Relaxed structures from a DFT study of the bcc Mo(110) / Pmmn Cu3Al(100) junction

They can include metastable forms and reference structures, such as a clean host or a free molecule. Learned potentials proposed many of the starting structures, and made any amorphous part.

The stack (15 Al, 45 Cu and 50 Mo atoms), relaxed in r2SCAN under constraints:
110
Lattice="4.4665 0 0 0 15.5848 0 0 0 33" pbc="T T F"
Mo 2.233 0 6.5
Mo 0 1.558 6.5
Mo 2.233 3.117 6.5
Mo 0 4.675 6.5
Mo 2.233 6.234 6.5
Mo 0 7.792 6.5
Mo 2.233 9.351 6.5
Mo 0 10.909 6.5
Mo 2.233 12.468 6.5
Mo 0 14.026 6.5
Mo 0 0 8.734
Mo 2.233 1.558 8.734
Mo 0 3.117 8.734
Mo 2.233 4.675 8.734
Mo 0 6.234 8.734
Mo 2.233 7.792 8.734
Mo 0 9.351 8.734
Mo 2.233 10.909 8.734
Mo 0 12.468 8.734
Mo 2.233 14.026 8.734
Mo 2.246 0 10.966
Mo 0.012 1.56 10.964
Mo 2.239 3.119 10.968
Mo 4.464 4.677 10.972
Mo 2.223 6.234 10.97
Mo 4.452 7.792 10.969
Mo 2.222 9.35 10.97
Mo 4.462 10.907 10.972
Mo 2.237 12.467 10.968
Mo 0.01 14.025 10.964
Mo 0.029 0 13.189
Mo 2.26 1.556 13.188
Mo 0.015 3.121 13.201
Mo 2.229 4.679 13.207
Mo 4.444 6.229 13.202
Mo 2.2 7.791 13.199
Mo 4.44 9.355 13.2
Mo 2.224 10.906 13.206
Mo 0.009 12.463 13.202
Mo 2.257 14.029 13.189
Mo 2.293 -0.001 15.394
Mo 0.054 1.533 15.388
Mo 2.268 3.114 15.416
Mo 4.457 4.671 15.436
Mo 2.186 6.223 15.417
Mo 4.392 7.793 15.394
Mo 2.179 9.365 15.408
Mo 4.445 10.913 15.433
Mo 2.257 12.467 15.422
Mo 0.048 14.049 15.394
Cu 0.842 0.024 17.641
Cu 3.115 1.344 17.645
Al 0.949 2.649 17.728
Cu 3.322 3.95 17.739
Cu 1.226 5.216 17.727
Cu 3.568 6.494 17.68
Al 1.397 7.824 17.679
Cu 3.583 9.156 17.667
Cu 1.254 10.439 17.715
Cu 3.355 11.703 17.745
Al 0.981 12.998 17.741
Cu 3.133 14.29 17.656
Al 2.544 0.024 19.762
Cu 0.314 1.333 19.792
Cu 2.597 2.639 19.802
Cu 0.39 3.959 19.814
Al 2.678 5.253 19.836
Cu 0.479 6.544 19.816
Cu 2.75 7.818 19.811
Cu 0.48 9.094 19.809
Al 2.685 10.38 19.831
Cu 0.403 11.675 19.816
Cu 2.605 12.994 19.811
Cu 0.314 14.303 19.799
Cu 1.097 0.028 21.888
Cu 3.344 1.314 21.893
Al 1.123 2.621 21.893
Cu 3.38 3.919 21.904
Cu 1.147 5.221 21.911
Cu 3.415 6.516 21.912
Al 1.188 7.823 21.902
Cu 3.42 9.126 21.91
Cu 1.15 10.42 21.909
Cu 3.381 11.718 21.904
Al 1.124 13.019 21.896
Cu 3.347 14.324 21.896
Al 2.643 0.021 23.99
Cu 0.407 1.325 23.99
Cu 2.655 2.619 23.99
Cu 0.407 3.913 23.99
Al 2.643 5.216 23.99
Cu 0.407 6.519 23.99
Cu 2.655 7.814 23.99
Cu 0.407 9.108 23.99
Al 2.643 10.411 23.99
Cu 0.407 11.714 23.99
Cu 2.655 13.009 23.99
Cu 0.407 14.303 23.99
Cu 1.136 0.021 26.079
Cu 3.384 1.316 26.079
Al 1.147 2.619 26.079
Cu 3.384 3.922 26.079
Cu 1.136 5.216 26.079
Cu 3.384 6.511 26.079
Al 1.147 7.814 26.079
Cu 3.384 9.117 26.079
Cu 1.136 10.411 26.079
Cu 3.384 11.706 26.079
Al 1.147 13.009 26.079
Cu 3.384 14.312 26.079

The stack (15 Al, 45 Cu and 50 Mo atoms), relaxed in r2SCAN under constraints:
110
Lattice="4.4665 0 0 0 15.5848 0 0 0 33" pbc="T T F"
Mo 2.233 0 6.5
Mo 0 1.558 6.5
Mo 2.233 3.117 6.5
Mo 0 4.675 6.5
Mo 2.233 6.234 6.5
Mo 0 7.792 6.5
Mo 2.233 9.351 6.5
Mo 0 10.909 6.5
Mo 2.233 12.468 6.5
Mo 0 14.026 6.5
Mo 0 0 8.734
Mo 2.233 1.558 8.734
Mo 0 3.117 8.734
Mo 2.233 4.675 8.734
Mo 0 6.234 8.734
Mo 2.233 7.792 8.734
Mo 0 9.351 8.734
Mo 2.233 10.909 8.734
Mo 0 12.468 8.734
Mo 2.233 14.026 8.734
Mo 2.234 0 10.967
Mo 0.008 1.56 10.97
Mo 2.246 3.118 10.968
Mo 0.013 4.676 10.969
Mo 2.24 6.234 10.972
Mo 4.464 7.791 10.972
Mo 2.223 9.349 10.969
Mo 4.453 10.908 10.965
Mo 2.222 12.467 10.967
Mo 4.46 14.028 10.965
Mo 0.003 0.004 13.2
Mo 2.253 1.56 13.201
Mo 0.031 3.113 13.194
Mo 2.264 4.677 13.199
Mo 0.015 6.238 13.207
Mo 2.227 7.787 13.207
Mo 4.442 9.347 13.2
Mo 2.202 10.912 13.188
Mo 4.441 12.467 13.192
Mo 2.218 14.024 13.194
Mo 2.236 0.007 15.425
Mo 0.043 1.556 15.42
Mo 2.295 3.096 15.395
Mo 0.069 4.672 15.398
Mo 2.264 6.238 15.432
Mo 4.452 7.794 15.435
Mo 2.178 9.356 15.405
Mo 4.404 10.936 15.384
Mo 2.179 12.47 15.401
Mo 4.436 14.012 15.408
Cu 0.858 3.174 17.649
Cu 1.379 10.992 17.632
Cu 1.028 0.595 17.734
Cu 3.152 1.872 17.682
Al 3.079 4.509 17.687
Cu 0.938 5.83 17.706
Cu 3.306 7.096 17.746
Cu 1.217 8.36 17.721
Al 3.582 9.671 17.697
Cu 3.603 12.308 17.652
Cu 1.269 13.611 17.689
Al 3.392 14.89 17.768
Cu 4.028 0.646 19.817
Al 1.754 1.932 19.816
Cu 3.97 3.213 19.797
Cu 1.715 4.491 19.814
Cu 4.001 5.768 19.829
Al 1.809 7.068 19.838
Cu 4.1 8.368 19.806
Cu 1.886 9.686 19.785
Cu 4.155 10.992 19.783
Al 1.915 12.3 19.771
Cu 4.132 13.607 19.815
Cu 1.827 14.916 19.828
Cu 1.068 0.606 21.905
Cu 3.3 1.901 21.906
Cu 1.036 3.193 21.905
Al 3.276 4.494 21.903
Cu 1.056 5.804 21.915
Cu 3.325 7.101 21.911
Cu 1.091 8.403 21.902
Al 3.345 9.698 21.887
Cu 1.12 11.001 21.889
Cu 3.363 12.289 21.891
Cu 1.108 13.578 21.904
Al 3.328 14.886 21.902
Cu 4.055 0.606 23.991
Al 1.818 1.909 23.991
Cu 4.055 3.213 23.991
Cu 1.806 4.507 23.991
Cu 4.055 5.801 23.991
Al 1.818 7.104 23.991
Cu 4.055 8.408 23.991
Cu 1.806 9.702 23.991
Cu 4.055 10.996 23.991
Al 1.818 12.299 23.991
Cu 4.055 13.602 23.991
Cu 1.806 14.897 23.991
Cu 1.077 0.615 26.079
Cu 3.325 1.909 26.079
Cu 1.077 3.204 26.079
Al 3.314 4.507 26.079
Cu 1.077 5.81 26.079
Cu 3.325 7.104 26.079
Cu 1.077 8.399 26.079
Al 3.314 9.702 26.079
Cu 1.077 11.005 26.079
Cu 3.325 12.299 26.079
Cu 1.077 13.594 26.079
Al 3.314 14.897 26.079

The stack (15 Al, 45 Cu and 50 Mo atoms), relaxed in r2SCAN under constraints:
110
Lattice="4.4665 0 0 0 15.5848 0 0 0 33" pbc="T T F"
Mo 2.233 0 6.5
Mo 0 1.558 6.5
Mo 2.233 3.117 6.5
Mo 0 4.675 6.5
Mo 2.233 6.234 6.5
Mo 0 7.792 6.5
Mo 2.233 9.351 6.5
Mo 0 10.909 6.5
Mo 2.233 12.468 6.5
Mo 0 14.026 6.5
Mo 0 0 8.734
Mo 2.233 1.558 8.734
Mo 0 3.117 8.734
Mo 2.233 4.675 8.734
Mo 0 6.234 8.734
Mo 2.233 7.792 8.734
Mo 0 9.351 8.734
Mo 2.233 10.909 8.734
Mo 0 12.468 8.734
Mo 2.233 14.026 8.734
Mo 2.218 -0.001 10.968
Mo 4.456 1.558 10.969
Mo 2.23 3.115 10.973
Mo 0.005 4.674 10.969
Mo 2.244 6.232 10.963
Mo 0.012 7.793 10.966
Mo 2.244 9.352 10.964
Mo 0.005 10.911 10.969
Mo 2.229 12.469 10.972
Mo 4.456 14.026 10.969
Mo 4.433 -0.001 13.196
Mo 2.209 1.562 13.199
Mo 4.459 3.112 13.207
Mo 2.245 4.671 13.202
Mo 0.024 6.236 13.189
Mo 2.263 7.793 13.188
Mo 0.024 9.349 13.188
Mo 2.245 10.914 13.202
Mo 4.458 12.471 13.207
Mo 2.209 14.021 13.2
Mo 2.156 0 15.389
Mo 4.419 1.567 15.408
Mo 2.215 3.119 15.441
Mo 0.031 4.668 15.421
Mo 2.282 6.26 15.388
Mo 0.062 7.791 15.393
Mo 2.282 9.327 15.388
Mo 0.031 10.912 15.42
Mo 2.215 12.466 15.441
Mo 4.42 14.014 15.409
Cu 3.067 7.783 17.634
Al 3.636 -0.001 17.661
Cu 1.349 1.328 17.682
Cu 3.486 2.608 17.714
Al 3.189 5.166 17.72
Cu 0.881 6.459 17.654
Cu 0.887 9.107 17.655
Al 3.197 10.404 17.724
Cu 3.489 12.969 17.714
Cu 1.351 14.255 17.683
Cu 1.106 3.876 17.759
Cu 1.111 11.696 17.756
Cu 2.729 1.259 19.813
Al 0.46 2.551 19.84
Cu 2.647 3.847 19.815
Cu 0.353 5.17 19.812
Cu 2.554 6.471 19.793
Al 0.311 7.78 19.757
Cu 2.557 9.089 19.794
Cu 0.356 10.393 19.811
Cu 2.649 11.714 19.817
Al 0.465 13.01 19.842
Cu 2.735 14.301 19.814
Cu 0.511 15.573 19.809
Cu 4.163 1.274 21.913
Cu 1.938 2.568 21.92
Cu 4.14 3.865 21.908
Al 1.905 5.164 21.9
Cu 4.123 6.479 21.887
Cu 1.896 7.776 21.887
Cu 4.123 9.075 21.886
Al 1.907 10.386 21.902
Cu 4.145 11.687 21.91
Cu 1.942 12.982 21.922
Cu 4.164 14.279 21.916
Al 1.938 15.567 21.919
Cu 2.658 1.284 23.996
Al 0.421 2.587 23.996
Cu 2.658 3.89 23.996
Cu 0.409 5.185 23.996
Cu 2.658 6.479 23.996
Al 0.421 7.782 23.996
Cu 2.658 9.085 23.996
Cu 0.409 10.379 23.996
Cu 2.658 11.674 23.996
Al 0.421 12.977 23.996
Cu 2.658 14.28 23.996
Cu 0.409 15.574 23.996
Cu 4.146 1.293 26.084
Cu 1.928 2.587 26.084
Cu 4.146 3.881 26.084
Al 1.917 5.185 26.084
Cu 4.146 6.488 26.084
Cu 1.928 7.782 26.084
Cu 4.146 9.076 26.084
Al 1.917 10.379 26.084
Cu 4.146 11.683 26.084
Cu 1.928 12.977 26.084
Cu 4.146 14.271 26.084
Al 1.917 15.574 26.084

One of the parted halves (50 Mo atoms), relaxed in r2SCAN with the first 20 atoms held:
50
Lattice="4.4665 0 0 0 15.5848 0 0 0 33" pbc="T T F"
Mo 2.233 0 6.5
Mo 0 1.558 6.5
Mo 2.233 3.117 6.5
Mo 0 4.675 6.5
Mo 2.233 6.234 6.5
Mo 0 7.792 6.5
Mo 2.233 9.351 6.5
Mo 0 10.909 6.5
Mo 2.233 12.468 6.5
Mo 0 14.026 6.5
Mo 0 0 8.734
Mo 2.233 1.558 8.734
Mo 0 3.117 8.734
Mo 2.233 4.675 8.734
Mo 0 6.234 8.734
Mo 2.233 7.792 8.734
Mo 0 9.351 8.734
Mo 2.233 10.909 8.734
Mo 0 12.468 8.734
Mo 2.233 14.026 8.734
Mo 2.233 0 10.968
Mo 0 1.559 10.968
Mo 2.234 3.116 10.968
Mo 0 4.676 10.968
Mo 2.233 6.233 10.969
Mo 0 7.793 10.968
Mo 2.233 9.35 10.968
Mo 0 10.91 10.968
Mo 2.233 12.467 10.968
Mo 0 14.027 10.968
Mo 0 0 13.213
Mo 2.233 1.558 13.214
Mo 0 3.117 13.214
Mo 2.233 4.675 13.214
Mo 0 6.234 13.214
Mo 2.233 7.793 13.214
Mo 0 9.351 13.214
Mo 2.233 10.909 13.214
Mo 0 12.468 13.214
Mo 2.234 14.027 13.214
Mo 2.234 0 15.342
Mo 0 1.558 15.341
Mo 2.234 3.116 15.342
Mo 0 4.675 15.342
Mo 2.234 6.234 15.341
Mo 0 7.793 15.342
Mo 2.234 9.351 15.342
Mo 0 10.91 15.342
Mo 2.234 12.468 15.341
Mo 0 14.027 15.341

One of the parted halves (15 Al and 45 Cu atoms), relaxed in r2SCAN with the first 24 atoms held:
60
Lattice="4.4665 0 0 0 15.5848 0 0 0 33" pbc="T T F"
Cu 4.055 0.606 23.991
Al 1.818 1.909 23.991
Cu 4.055 3.213 23.991
Cu 1.806 4.507 23.991
Cu 4.055 5.801 23.991
Al 1.818 7.104 23.991
Cu 4.055 8.408 23.991
Cu 1.806 9.702 23.991
Cu 4.055 10.996 23.991
Al 1.818 12.299 23.991
Cu 4.055 13.602 23.991
Cu 1.806 14.897 23.991
Cu 1.077 0.615 26.079
Cu 3.325 1.909 26.079
Cu 1.077 3.204 26.079
Al 3.314 4.507 26.079
Cu 1.077 5.81 26.079
Cu 3.325 7.104 26.079
Cu 1.077 8.399 26.079
Al 3.314 9.702 26.079
Cu 1.077 11.005 26.079
Cu 3.325 12.299 26.079
Cu 1.077 13.594 26.079
Al 3.314 14.897 26.079
Al 3.31 4.504 17.648
Al 3.31 9.699 17.645
Al 3.309 14.895 17.645
Cu 1.085 0.608 17.73
Cu 3.319 1.909 17.738
Cu 1.086 3.208 17.73
Cu 1.087 5.803 17.733
Cu 3.317 7.104 17.738
Cu 1.086 8.404 17.73
Cu 1.087 10.999 17.729
Cu 3.319 12.299 17.736
Cu 1.086 13.598 17.727
Cu 4.042 0.595 19.808
Al 1.806 1.91 19.798
Cu 4.046 3.221 19.808
Cu 1.809 4.506 19.834
Cu 4.043 5.79 19.808
Al 1.807 7.105 19.8
Cu 4.048 8.416 19.807
Cu 1.81 9.703 19.833
Cu 4.044 10.985 19.807
Al 1.805 12.3 19.798
Cu 4.046 13.611 19.806
Cu 1.807 14.897 19.832
Cu 1.071 0.617 21.901
Cu 3.318 1.905 21.893
Cu 1.071 3.198 21.902
Al 3.31 4.503 21.907
Cu 1.071 5.811 21.901
Cu 3.318 7.101 21.893
Cu 1.07 8.395 21.901
Al 3.311 9.698 21.906
Cu 1.072 11.007 21.9
Cu 3.318 12.295 21.892
Cu 1.07 13.588 21.9
Al 3.309 14.892 21.906
